Relaxed structures: Cmcm YSi(001) on Fm-3m K2Pt(110)

7 cells of YSi(001) on 4 of K2Pt(110), with [010] along [1-10]; the film is strained by +0.7% and +0.2% in the plane and +0.0% along its normal. The learned potential PET-MAD placed the film on the substrate, for up to three pairs of terminations. DFT then relaxed up to 6 Å on each side of the interface, with the rest of the substrate held and the rest of the film rigid, and the same atoms of each slab alone.

The interface (72 K, 36 Pt, 42 Si and 42 Y atoms), relaxed in r2SCAN+rVV10:
192
Lattice="-10.5998 0 0 -5.2999 -14.9904 0 0 0 48" pbc="T T F"
K -13.248 -13.219 7.287
K -7.948 -13.219 7.287
K -13.249 -9.269 7.291
K -7.949 -9.269 7.291
K -7.948 -5.724 7.287
K -2.648 -5.724 7.287
K -7.949 -1.774 7.291
K -2.649 -1.774 7.291
Pt -10.606 -7.5 7.445
Pt -5.306 -7.5 7.445
Pt -5.306 -0.004 7.445
Pt -0.006 -0.004 7.445
Pt -13.255 -11.245 9.866
Pt -7.955 -11.245 9.866
Pt -7.955 -3.749 9.866
Pt -2.655 -3.749 9.866
K -10.602 -13.11 9.966
K -5.302 -13.11 9.966
K -10.599 -9.378 9.971
K -5.3 -9.378 9.971
K -10.602 -5.615 9.966
K -5.302 -5.615 9.966
K -10.599 -1.883 9.971
K -5.3 -1.883 9.971
K -13.25 -13.117 12.578
K -7.95 -13.117 12.578
K -13.25 -9.369 12.578
K -7.95 -9.369 12.578
Pt -10.6 -7.495 12.578
Pt -5.3 -7.495 12.578
K -7.95 -5.621 12.578
K -2.65 -5.621 12.578
K -7.95 -1.874 12.578
K -2.65 -1.874 12.578
Pt -5.3 0 12.578
Pt 0 0 12.578
K -10.6 -13.117 15.228
K -5.3 -13.117 15.228
Pt -13.25 -11.243 15.228
Pt -7.95 -11.243 15.228
K -10.6 -9.369 15.228
K -5.3 -9.369 15.228
K -10.6 -5.621 15.228
K -5.3 -5.621 15.228
Pt -7.95 -3.748 15.228
Pt -2.65 -3.748 15.228
K -10.6 -1.874 15.228
K -5.3 -1.874 15.228
K -13.25 -13.117 17.878
K -7.95 -13.117 17.878
K -13.25 -9.369 17.878
K -7.95 -9.369 17.878
Pt -10.6 -7.495 17.878
Pt -5.3 -7.495 17.878
K -7.95 -5.621 17.878
K -2.65 -5.621 17.878
K -7.95 -1.874 17.878
K -2.65 -1.874 17.878
Pt -5.3 0 17.878
Pt 0 0 17.878
K -10.6 -13.117 20.528
K -5.3 -13.117 20.528
Pt -13.25 -11.243 20.528
Pt -7.95 -11.243 20.528
K -10.6 -9.369 20.528
K -5.3 -9.369 20.528
K -10.6 -5.621 20.528
K -5.3 -5.621 20.528
Pt -7.95 -3.748 20.528
Pt -2.65 -3.748 20.528
K -10.6 -1.874 20.528
K -5.3 -1.874 20.528
K -13.25 -13.117 23.178
K -7.95 -13.117 23.178
K -13.25 -9.369 23.178
K -7.95 -9.369 23.178
Pt -10.6 -7.495 23.178
Pt -5.3 -7.495 23.178
K -7.95 -5.621 23.178
K -2.65 -5.621 23.178
K -7.95 -1.874 23.178
K -2.65 -1.874 23.178
Pt -5.3 0 23.178
Pt 0 0 23.178
K -5.441 -13.011 25.675
Pt -13.226 -11.316 25.747
K -10.639 -9.376 25.722
K -5.342 -5.612 25.721
K -10.74 -1.982 25.674
K -10.51 -13.118 25.836
Pt -7.994 -11.118 25.833
Pt -2.693 -3.878 25.832
Pt -7.926 -3.674 25.75
K -5.207 -1.871 25.843
K -5.232 -9.393 25.933
K -10.531 -5.601 25.934
K -13.472 -13.433 28.081
K -8.166 -1.558 28.087
Pt -0.342 -0.004 28.235
K -8.041 -8.853 28.432
K -2.745 -6.159 28.427
K -7.949 -12.844 28.54
K -2.639 -2.169 28.543
K -12.899 -10.173 28.596
K -7.612 -4.826 28.601
Pt -4.966 -0.013 29.346
Pt -4.837 -8.449 29.391
Pt -10.14 -6.571 29.391
Y -0.117 -0.014 30.904
Y -10.847 -12.931 31.126
Si -13.973 -12.786 31.138
Si -8.753 -10.736 31.104
Y -5.489 -10.625 31.102
Y -10.791 -4.396 31.103
Si -3.453 -4.285 31.104
Si -8.675 -2.236 31.137
Y -5.545 -2.088 31.125
Si -3.306 -0.016 31.12
Y -10.824 -8.528 31.189
Si -3.269 -8.549 31.209
Si -8.569 -6.472 31.207
Y -5.525 -6.491 31.187
Y -7.852 -12.852 33.014
Si -4.827 -12.847 33.031
Si -10.128 -2.172 33.031
Y -2.552 -2.169 33.015
Y -7.875 -0.015 33.021
Y -13.14 -10.728 33.076
Si -10.127 -10.737 33.073
Y -7.857 -8.621 33.066
Si -4.786 -8.587 33.108
Si -10.086 -6.432 33.108
Y -2.558 -6.4 33.066
Y -7.841 -4.292 33.075
Si -4.827 -4.281 33.073
Si -4.787 -0.014 33.073
Si -13.854 -12.87 35.006
Y -10.848 -12.869 34.998
Si -8.546 -10.739 35.012
Y -5.546 -10.732 34.997
Y -10.84 -8.587 35.009
Si -3.241 -8.577 35.024
Si -8.541 -6.445 35.024
Y -5.54 -6.432 35.009
Y -10.846 -4.287 34.997
Si -3.246 -4.284 35.012
Si -8.553 -2.152 35.006
Y -5.549 -2.151 34.998
Si -3.239 -0.016 35
Y -0.241 -0.015 34.975
Y -7.886 -12.866 36.927
Si -4.858 -12.862 36.911
Y -13.186 -10.724 36.927
Si -10.158 -10.72 36.911
Y -7.886 -8.583 36.927
Si -4.858 -8.579 36.911
Si -10.158 -6.437 36.911
Y -2.586 -6.441 36.927
Y -7.886 -4.3 36.927
Si -4.858 -4.296 36.911
Si -10.158 -2.154 36.911
Y -2.586 -2.158 36.927
Y -7.886 -0.017 36.927
Si -4.858 -0.013 36.911
Si -13.892 -12.862 38.849
Si -8.592 -10.72 38.849
Si -3.292 -8.579 38.849
Si -8.592 -6.438 38.849
Si -3.292 -4.296 38.849
Si -8.592 -2.155 38.849
Si -3.292 -0.013 38.849
Y -10.883 -12.865 38.862
Y -5.584 -10.723 38.862
Y -10.883 -8.582 38.862
Y -5.584 -6.44 38.862
Y -10.883 -4.299 38.862
Y -5.584 -2.157 38.862
Y -0.284 -0.016 38.862
Y -7.976 -12.863 40.748
Y -13.276 -10.722 40.748
Y -7.976 -8.581 40.748
Y -2.676 -6.439 40.748
Y -7.976 -4.298 40.748
Y -2.676 -2.156 40.748
Y -7.976 -0.015 40.748
Si -4.715 -12.863 40.778
Si -10.015 -10.722 40.778
Si -4.715 -8.58 40.778
Si -10.015 -6.439 40.778
Si -4.715 -4.297 40.778
Si -10.015 -2.156 40.778
Si -4.715 -0.014 40.778

The strained slab of Cmcm YSi(001) alone (42 Si and 42 Y atoms), relaxed in r2SCAN+rVV10:
84
Lattice="-10.5998 0 0 -5.2999 -14.9904 0 0 0 23.04" pbc="T T F"
Si -14.005 -12.866 6.661
Y -10.759 -12.866 6.703
Si -8.705 -10.724 6.662
Y -5.46 -10.724 6.703
Y -10.759 -8.583 6.703
Si -3.405 -8.583 6.661
Si -8.705 -6.441 6.662
Y -5.46 -6.441 6.703
Y -10.76 -4.3 6.703
Si -3.405 -4.3 6.662
Si -8.705 -2.158 6.661
Y -5.46 -2.158 6.703
Si -3.405 -0.017 6.662
Y -0.16 -0.017 6.703
Y -7.848 -12.867 8.587
Si -4.808 -12.866 8.607
Y -13.148 -10.725 8.587
Si -10.107 -10.725 8.607
Y -7.848 -8.583 8.587
Si -4.808 -8.583 8.607
Si -10.107 -6.442 8.607
Y -2.548 -6.442 8.587
Y -7.848 -4.3 8.587
Si -4.807 -4.3 8.607
Si -10.107 -2.159 8.607
Y -2.548 -2.159 8.587
Y -7.848 -0.018 8.587
Si -4.807 -0.018 8.607
Y -10.838 -12.866 10.543
Y -5.538 -10.724 10.543
Y -10.838 -8.583 10.544
Y -5.538 -6.441 10.544
Y -10.838 -4.3 10.544
Y -5.538 -2.158 10.544
Y -0.238 -0.017 10.544
Si -13.833 -12.867 10.569
Si -8.533 -10.726 10.569
Si -3.233 -8.584 10.569
Si -8.533 -6.443 10.569
Si -3.233 -4.301 10.569
Si -8.533 -2.16 10.569
Si -3.233 -0.018 10.569
Y -7.873 -12.869 12.481
Si -4.845 -12.864 12.464
Y -13.173 -10.727 12.481
Si -10.145 -10.723 12.464
Y -7.873 -8.586 12.481
Si -4.845 -8.582 12.464
Si -10.145 -6.44 12.464
Y -2.573 -6.444 12.481
Y -7.873 -4.303 12.481
Si -4.845 -4.299 12.464
Si -10.145 -2.157 12.464
Y -2.573 -2.161 12.481
Y -7.873 -0.02 12.481
Si -4.845 -0.016 12.464
Si -13.878 -12.865 14.402
Y -10.87 -12.868 14.416
Si -8.578 -10.723 14.402
Y -5.57 -10.726 14.416
Y -10.87 -8.585 14.416
Si -3.279 -8.582 14.402
Si -8.578 -6.44 14.402
Y -5.57 -6.443 14.416
Y -10.87 -4.302 14.416
Si -3.279 -4.299 14.402
Si -8.578 -2.158 14.402
Y -5.57 -2.16 14.416
Si -3.278 -0.016 14.402
Y -0.27 -0.019 14.416
Y -7.963 -12.866 16.302
Si -4.701 -12.866 16.332
Y -13.263 -10.725 16.302
Si -10.001 -10.725 16.332
Y -7.963 -8.583 16.302
Si -4.701 -8.583 16.332
Si -10.001 -6.442 16.332
Y -2.663 -6.442 16.302
Y -7.963 -4.3 16.302
Si -4.701 -4.3 16.332
Si -10.001 -2.159 16.332
Y -2.663 -2.159 16.302
Y -7.963 -0.018 16.302
Si -4.701 -0.017 16.332
